Relaxed surfaces of FeRh4Ge2 (I4/mmm)

Miller indices refer to the conventional cell with roughly a = 2.9 Å, c = 22.4 Å. A slab's termination, or an adsorbate's site, needn't be the most stable one. Unless it was free, the lattice is the bulk crystal's, which may come from another functional.

A (110) slab (5 Fe, 10 Ge and 20 Rh atoms, net moment 20.5 μB), relaxed in RPBE:
35
Lattice="4.2031 0 0 -2.1015 11.3823 0 0 0 22.7462" pbc="T T F"
Ge 0 3.289 6.894
Ge 2.102 8.093 6.894
Rh 2.102 1.716 7.317
Rh 2.102 4.689 7.279
Rh 0 6.694 7.279
Rh 0 9.666 7.317
Fe 0 0 7.386
Ge 2.102 3.254 9.241
Rh 0 4.659 9.243
Rh 2.102 6.723 9.243
Ge 0 8.128 9.241
Fe 2.102 0 9.289
Rh 0 1.683 9.327
Rh 2.102 9.699 9.327
Fe 0 0 11.373
Rh 2.102 1.695 11.373
Ge 0 3.265 11.373
Rh 2.102 4.654 11.373
Rh 0 6.728 11.373
Ge 2.102 8.117 11.373
Rh 0 9.687 11.373
Rh 0 1.683 13.419
Rh 2.102 9.699 13.419
Fe 2.102 0 13.458
Ge 2.102 3.254 13.505
Rh 0 4.659 13.503
Rh 2.102 6.723 13.503
Ge 0 8.128 13.505
Fe 0 0 15.36
Rh 2.102 1.716 15.429
Rh 0 9.666 15.429
Rh 2.102 4.689 15.468
Rh 0 6.694 15.468
Ge 0 3.289 15.852
Ge 2.102 8.093 15.852

A (110) slab with H added as an adsorbate (10 Fe, 20 Ge, 1 H and 40 Rh atoms, net moment 39.8 μB), relaxed in RPBE with the first 42 atoms held:
71
Lattice="8.4062 0 0 -2.1015 11.3823 0 0 0 22.7462" pbc="T T F"
Ge 0 3.289 5.644
Ge 4.203 3.289 5.644
Ge 2.102 8.093 5.644
Ge 6.305 8.093 5.644
Rh 2.102 4.689 6.029
Rh 6.305 4.689 6.029
Rh 0 6.694 6.029
Rh 4.203 6.694 6.029
Fe 0 0 6.136
Fe 4.203 0 6.136
Rh 2.102 1.716 6.067
Rh 6.305 1.716 6.067
Rh 0 9.666 6.067
Rh 4.203 9.666 6.067
Fe 2.102 0 8.039
Fe 6.305 0 8.039
Ge 2.102 3.254 7.991
Ge 6.305 3.254 7.991
Rh 0 4.659 7.993
Rh 4.203 4.659 7.993
Rh 2.102 6.723 7.993
Rh 6.305 6.723 7.993
Ge 0 8.128 7.991
Ge 4.203 8.128 7.991
Rh 0 1.683 8.077
Rh 4.203 1.683 8.077
Rh 2.102 9.699 8.077
Rh 6.305 9.699 8.077
Fe 0 0 10.123
Fe 4.203 0 10.123
Rh 2.102 1.695 10.123
Rh 6.305 1.695 10.123
Ge 0 3.265 10.123
Ge 4.203 3.265 10.123
Rh 2.102 4.654 10.123
Rh 6.305 4.654 10.123
Rh 0 6.728 10.123
Rh 4.203 6.728 10.123
Ge 2.102 8.117 10.123
Ge 6.305 8.117 10.123
Rh 0 9.687 10.123
Rh 4.203 9.687 10.123
Fe 2.12 0 12.177
Rh 0.009 1.679 12.173
Rh 4.19 1.706 12.165
Ge 6.308 3.281 12.238
Rh 4.196 4.665 12.243
Rh 2.093 6.707 12.249
Rh 6.313 6.728 12.245
Ge 4.203 8.101 12.239
Rh 2.09 9.674 12.166
Rh 6.314 9.705 12.172
Fe 6.282 0 12.267
Ge 2.097 3.212 12.262
Rh 0.009 4.664 12.251
Ge -0.003 8.17 12.262
Fe 8.269 0.001 14.138
Fe 2.265 11.38 14.088
Rh 2.109 1.63 14.232
Rh 6.299 1.807 14.173
Rh 2.093 4.64 14.209
Rh 6.316 4.733 14.205
Rh 0.007 6.74 14.207
Rh 4.192 6.65 14.207
Rh 4.208 9.575 14.173
Rh 0.006 9.753 14.231
Ge 0.001 3.28 14.605
Ge 4.204 3.311 14.603
Ge 2.1 8.095 14.603
Ge 6.305 8.077 14.605
H 1.583 0.001 14.925

A (110) slab with H added as an adsorbate (10 Fe, 20 Ge, 1 H and 40 Rh atoms, net moment 40.2 μB), relaxed in RPBE with the first 42 atoms held:
71
Lattice="8.4062 0 0 -2.1015 11.3823 0 0 0 22.7462" pbc="T T F"
Ge 0 3.289 5.644
Ge 4.203 3.289 5.644
Ge 2.102 8.093 5.644
Ge 6.305 8.093 5.644
Rh 2.102 4.689 6.029
Rh 6.305 4.689 6.029
Rh 0 6.694 6.029
Rh 4.203 6.694 6.029
Fe 0 0 6.136
Fe 4.203 0 6.136
Rh 2.102 1.716 6.067
Rh 6.305 1.716 6.067
Rh 0 9.666 6.067
Rh 4.203 9.666 6.067
Fe 2.102 0 8.039
Fe 6.305 0 8.039
Ge 2.102 3.254 7.991
Ge 6.305 3.254 7.991
Rh 0 4.659 7.993
Rh 4.203 4.659 7.993
Rh 2.102 6.723 7.993
Rh 6.305 6.723 7.993
Ge 0 8.128 7.991
Ge 4.203 8.128 7.991
Rh 0 1.683 8.077
Rh 4.203 1.683 8.077
Rh 2.102 9.699 8.077
Rh 6.305 9.699 8.077
Fe 0 0 10.123
Fe 4.203 0 10.123
Rh 2.102 1.695 10.123
Rh 6.305 1.695 10.123
Ge 0 3.265 10.123
Ge 4.203 3.265 10.123
Rh 2.102 4.654 10.123
Rh 6.305 4.654 10.123
Rh 0 6.728 10.123
Rh 4.203 6.728 10.123
Ge 2.102 8.117 10.123
Ge 6.305 8.117 10.123
Rh 0 9.687 10.123
Rh 4.203 9.687 10.123
Fe 2.101 0 12.191
Fe 6.305 0 12.18
Rh -0.005 1.684 12.169
Rh 4.209 1.686 12.157
Ge 2.093 3.247 12.246
Ge 0.009 8.136 12.246
Rh 2.107 9.699 12.169
Rh 6.299 9.696 12.157
Ge 6.296 3.257 12.257
Rh 0.005 4.654 12.256
Rh 4.176 4.657 12.284
Rh 2.097 6.728 12.256
Rh 6.332 6.725 12.284
Ge 4.211 8.125 12.257
Fe 4.188 0.001 14.112
Fe -2.087 11.381 14.112
Rh 2.111 1.704 14.164
Rh 6.289 1.68 14.17
Rh 6.316 4.664 14.227
Rh 4.191 6.718 14.227
Rh -0.01 9.679 14.164
Rh 4.219 9.703 14.17
Rh 2.096 4.66 14.275
Rh 0.005 6.722 14.276
Ge -0.007 3.196 14.591
Ge 4.215 3.264 14.617
Ge 6.293 8.119 14.617
Ge 2.108 8.186 14.591
H 1.051 5.692 15.227

A (110) slab with S added as an adsorbate (10 Fe, 20 Ge, 40 Rh and 1 S atoms, net moment 39.4 μB), relaxed in RPBE with the first 42 atoms held:
71
Lattice="8.4062 0 0 -2.1015 11.3823 0 0 0 22.7462" pbc="T T F"
Ge 0 3.289 5.644
Ge 4.203 3.289 5.644
Ge 2.102 8.093 5.644
Ge 6.305 8.093 5.644
Rh 2.102 4.689 6.029
Rh 6.305 4.689 6.029
Rh 0 6.694 6.029
Rh 4.203 6.694 6.029
Fe 0 0 6.136
Fe 4.203 0 6.136
Rh 2.102 1.716 6.067
Rh 6.305 1.716 6.067
Rh 0 9.666 6.067
Rh 4.203 9.666 6.067
Fe 2.102 0 8.039
Fe 6.305 0 8.039
Ge 2.102 3.254 7.991
Ge 6.305 3.254 7.991
Rh 0 4.659 7.993
Rh 4.203 4.659 7.993
Rh 2.102 6.723 7.993
Rh 6.305 6.723 7.993
Ge 0 8.128 7.991
Ge 4.203 8.128 7.991
Rh 0 1.683 8.077
Rh 4.203 1.683 8.077
Rh 2.102 9.699 8.077
Rh 6.305 9.699 8.077
Fe 0 0 10.123
Fe 4.203 0 10.123
Rh 2.102 1.695 10.123
Rh 6.305 1.695 10.123
Ge 0 3.265 10.123
Ge 4.203 3.265 10.123
Rh 2.102 4.654 10.123
Rh 6.305 4.654 10.123
Rh 0 6.728 10.123
Rh 4.203 6.728 10.123
Ge 2.102 8.117 10.123
Ge 6.305 8.117 10.123
Rh 0 9.687 10.123
Rh 4.203 9.687 10.123
Rh -0.01 1.677 12.188
Rh 4.214 1.67 12.186
Ge 6.304 3.27 12.209
Rh 0.018 4.658 12.234
Rh 4.185 4.654 12.219
Rh 2.084 6.725 12.234
Rh 6.323 6.728 12.219
Ge 4.204 8.113 12.209
Rh 2.112 9.706 12.188
Rh 6.294 9.713 12.186
Fe 2.102 0 12.291
Fe 6.305 0 12.299
Ge 2.102 3.228 12.259
Ge -0.001 8.155 12.259
Fe 4.337 -0.001 14.165
Fe 8.272 0.001 14.165
Rh 2.104 1.754 14.191
Rh 2.104 4.732 14.195
Rh 6.302 4.76 14.155
Rh 4.206 6.623 14.155
Rh -0.003 6.65 14.195
Rh -0.003 9.628 14.191
Rh 6.302 1.933 14.271
Rh 4.206 9.449 14.271
Ge 0.021 3.385 14.621
Ge 4.183 3.39 14.624
Ge 2.081 7.997 14.621
Ge 6.325 7.992 14.624
S 6.305 0 15.56

A (110) slab (10 Fe, 20 Ge and 40 Rh atoms, net moment 40.3 μB), relaxed in RPBE with the first 42 atoms held:
70
Lattice="8.4062 0 0 -2.1015 11.3823 0 0 0 22.7462" pbc="T T F"
Ge 0 3.289 5.644
Ge 4.203 3.289 5.644
Ge 2.102 8.093 5.644
Ge 6.305 8.093 5.644
Rh 2.102 4.689 6.029
Rh 6.305 4.689 6.029
Rh 0 6.694 6.029
Rh 4.203 6.694 6.029
Fe 0 0 6.136
Fe 4.203 0 6.136
Rh 2.102 1.716 6.067
Rh 6.305 1.716 6.067
Rh 0 9.666 6.067
Rh 4.203 9.666 6.067
Fe 2.102 0 8.039
Fe 6.305 0 8.039
Ge 2.102 3.254 7.991
Ge 6.305 3.254 7.991
Rh 0 4.659 7.993
Rh 4.203 4.659 7.993
Rh 2.102 6.723 7.993
Rh 6.305 6.723 7.993
Ge 0 8.128 7.991
Ge 4.203 8.128 7.991
Rh 0 1.683 8.077
Rh 4.203 1.683 8.077
Rh 2.102 9.699 8.077
Rh 6.305 9.699 8.077
Fe 0 0 10.123
Fe 4.203 0 10.123
Rh 2.102 1.695 10.123
Rh 6.305 1.695 10.123
Ge 0 3.265 10.123
Ge 4.203 3.265 10.123
Rh 2.102 4.654 10.123
Rh 6.305 4.654 10.123
Rh 0 6.728 10.123
Rh 4.203 6.728 10.123
Ge 2.102 8.117 10.123
Ge 6.305 8.117 10.123
Rh 0 9.687 10.123
Rh 4.203 9.687 10.123
Fe 2.102 0 12.203
Fe 6.305 0 12.217
Rh 0.001 1.686 12.168
Rh 4.201 1.686 12.167
Rh 2.1 9.696 12.168
Rh 6.307 9.697 12.167
Ge 2.101 3.246 12.256
Ge 6.305 3.255 12.251
Rh 0.002 4.661 12.252
Rh 4.202 4.66 12.251
Rh 2.1 6.721 12.252
Rh 6.306 6.723 12.251
Ge 0 8.136 12.256
Ge 4.203 8.127 12.251
Fe 4.23 0 14.104
Fe 8.379 0 14.104
Rh 2.102 1.705 14.178
Rh 6.303 1.734 14.179
Rh 2.101 4.686 14.212
Rh 6.306 4.699 14.21
Rh 0.001 6.696 14.212
Rh 4.202 6.683 14.21
Rh 4.204 9.648 14.179
Rh 0 9.677 14.178
Ge 0.001 3.285 14.6
Ge 4.202 3.288 14.6
Ge 2.101 8.098 14.6
Ge 6.305 8.094 14.6
